Relaxed crystal structures

Ca2Fe2N3 (C2/m), relaxed in r2SCAN:
{"group": "C2/m", "cell": {"a": 10.507, "b": 3.359, "c": 5.469, "beta": 106.59}, "sites": [["Ca", "4i", 0.3887, 0, 0.6885], ["Fe", "4i", 0.1531, 0, 0.8896], ["N", "2a", 0, 0, 0], ["N", "4i", 0.2943, 0, 0.2396]]}

LiCaFeN2 (P21/c), relaxed in r2SCAN:
{"group": "P2_1/c", "cell": {"a": 5.754, "b": 6.844, "c": 5.83, "beta": 90.39}, "sites": [["Ca", "4e", 0.5194, 0.1275, 0.7427], ["Li", "4e", 0.1267, 0.6039, 0.089], ["Fe", "4e", 0.1195, 0.135, 0.0728], ["N", "4e", 0.7815, 0.1107, 0.0705], ["N", "4e", 0.2328, 0.3575, 0.8945]]}

CaFeZnAs2 (P21/c), relaxed in r2SCAN:
{"group": "P2_1/c", "cell": {"a": 7.007, "b": 8.212, "c": 7.044, "beta": 89.99}, "sites": [["Ca", "4e", 0.4997, 0.1227, 0.7463], ["Zn", "4e", 0.1269, 0.6256, 0.0814], ["Fe", "4e", 0.1083, 0.1189, 0.0787], ["As", "4e", 0.7565, 0.122, 0.0803], ["As", "4e", 0.2345, 0.3685, 0.9108]]}

LiCaFeAs2 (P21/c), relaxed in r2SCAN:
{"group": "P2_1/c", "cell": {"a": 6.902, "b": 8.343, "c": 7.131, "beta": 90.66}, "sites": [["Ca", "4e", 0.5056, 0.1223, 0.7387], ["Li", "4e", 0.1259, 0.617, 0.0824], ["Fe", "4e", 0.1221, 0.1262, 0.0755], ["As", "4e", 0.7721, 0.1154, 0.072], ["As", "4e", 0.239, 0.3585, 0.899]]}

LiCaFeAs2 (P21/c), relaxed in HSE06:
{"group": "P2_1/c", "cell": {"a": 6.93, "b": 8.395, "c": 7.178, "beta": 90.53}, "sites": [["Ca", "4e", 0.5056, 0.1234, 0.739], ["Li", "4e", 0.1264, 0.6165, 0.0829], ["Fe", "4e", 0.123, 0.127, 0.0761], ["As", "4e", 0.7707, 0.1159, 0.0723], ["As", "4e", 0.2403, 0.3608, 0.9006]]}

LiCaFeSb2 (P21/c), relaxed in r2SCAN:
{"group": "P2_1/c", "cell": {"a": 7.371, "b": 8.965, "c": 7.678, "beta": 90.75}, "sites": [["Ca", "4e", 0.5047, 0.1217, 0.7364], ["Li", "4e", 0.1287, 0.6173, 0.081], ["Fe", "4e", 0.1212, 0.125, 0.0751], ["Sb", "4e", 0.7667, 0.1163, 0.0731], ["Sb", "4e", 0.2397, 0.3586, 0.8991]]}

Ca3FeAs3 (Pnma), relaxed in r2SCAN:
{"group": "Pnma", "cell": {"a": 12.01, "b": 4.23, "c": 13.273}, "sites": [["Ca", "4c", 0.278, 0.25, 0.2824], ["Ca", "4c", 0.5696, 0.25, 0.3944], ["Ca", "4c", 0.3565, 0.25, 0.9932], ["Fe", "4c", 0.5554, 0.25, 0.7978], ["As", "4c", 0.6024, 0.25, 0.6169], ["As", "4c", 0.7389, 0.25, 0.8782], ["As", "4c", 0.0365, 0.25, 0.3437]]}

LiCaFeAs2 (Cmc21), relaxed in r2SCAN:
{"group": "Cmc2_1", "cell": {"a": 4.07, "b": 15.697, "c": 6.264}, "sites": [["Ca", "4a", 0, 0.305, 0.515], ["Li", "4a", 0, 0.48, 0.2326], ["Fe", "4a", 0, 0.0871, 0.41], ["As", "4a", 0, 0.057, 0.0364], ["As", "4a", 0, 0.3366, 1.0076]]}

CaFeAgAs2 (P21/c), relaxed in r2SCAN:
{"group": "P2_1/c", "cell": {"a": 6.94, "b": 8.402, "c": 7.219, "beta": 90.89}, "sites": [["Ca", "4e", 0.5101, 0.1229, 0.733], ["Ag", "4e", 0.1384, 0.6158, 0.0787], ["Fe", "4e", 0.1174, 0.1297, 0.0773], ["As", "4e", 0.7674, 0.1072, 0.0684], ["As", "4e", 0.244, 0.3533, 0.895]]}

CaFeAgAs2 (P21/c), relaxed in HSE06:
{"group": "P2_1/c", "cell": {"a": 6.986, "b": 8.463, "c": 7.274, "beta": 90.66}, "sites": [["Ca", "4e", 0.5102, 0.1234, 0.7334], ["Ag", "4e", 0.1371, 0.6149, 0.0801], ["Fe", "4e", 0.1177, 0.1305, 0.0781], ["As", "4e", 0.766, 0.1084, 0.0679], ["As", "4e", 0.246, 0.354, 0.8959]]}

LiCaFeAs2 (P21/c), relaxed in PBEsol:
{"group": "P2_1/c", "cell": {"a": 6.797, "b": 8.185, "c": 6.959, "beta": 90.89}, "sites": [["Ca", "4e", 0.5062, 0.1202, 0.7374], ["Li", "4e", 0.1255, 0.617, 0.0795], ["Fe", "4e", 0.1204, 0.1242, 0.0739], ["As", "4e", 0.7746, 0.1153, 0.0724], ["As", "4e", 0.2353, 0.3531, 0.8956]]}

LiCaFeAs2 (P2/m), relaxed in r2SCAN:
{"group": "P2/m", "cell": {"a": 6.917, "b": 4.1, "c": 7.229, "beta": 89.1}, "sites": [["Ca", "1g", 0.5, 0, 0.5], ["Ca", "1e", 0.5, 0.5, 0], ["Fe", "2m", 0.124, 0, 0.837], ["Li", "2n", 0.1237, 0.5, 0.3402], ["As", "2m", 0.2237, 0, 0.1532], ["As", "2n", 0.241, 0.5, 0.6825]]}

LiCaFeAs2 (P4/nmm), relaxed in r2SCAN:
{"group": "P4/nmm", "origin": 2, "cell": {"a": 4.071, "c": 10.913}, "sites": [["Fe", "2a", 0.75, 0.25, 0], ["Li", "2b", 0.75, 0.25, 0.5], ["As", "2c", 0.25, 0.25, 0.1158], ["As", "2c", 0.25, 0.25, 0.3567], ["Ca", "2c", 0.25, 0.25, 0.7496]]}

LiCaFeAs2 (P4/nmm), relaxed in PBEsol:
{"group": "P4/nmm", "origin": 2, "cell": {"a": 3.99, "c": 10.529}, "sites": [["Fe", "2a", 0.75, 0.25, 0], ["Li", "2b", 0.75, 0.25, 0.5], ["As", "2c", 0.25, 0.25, 0.1082], ["As", "2c", 0.25, 0.25, 0.352], ["Ca", "2c", 0.25, 0.25, 0.7595]]}
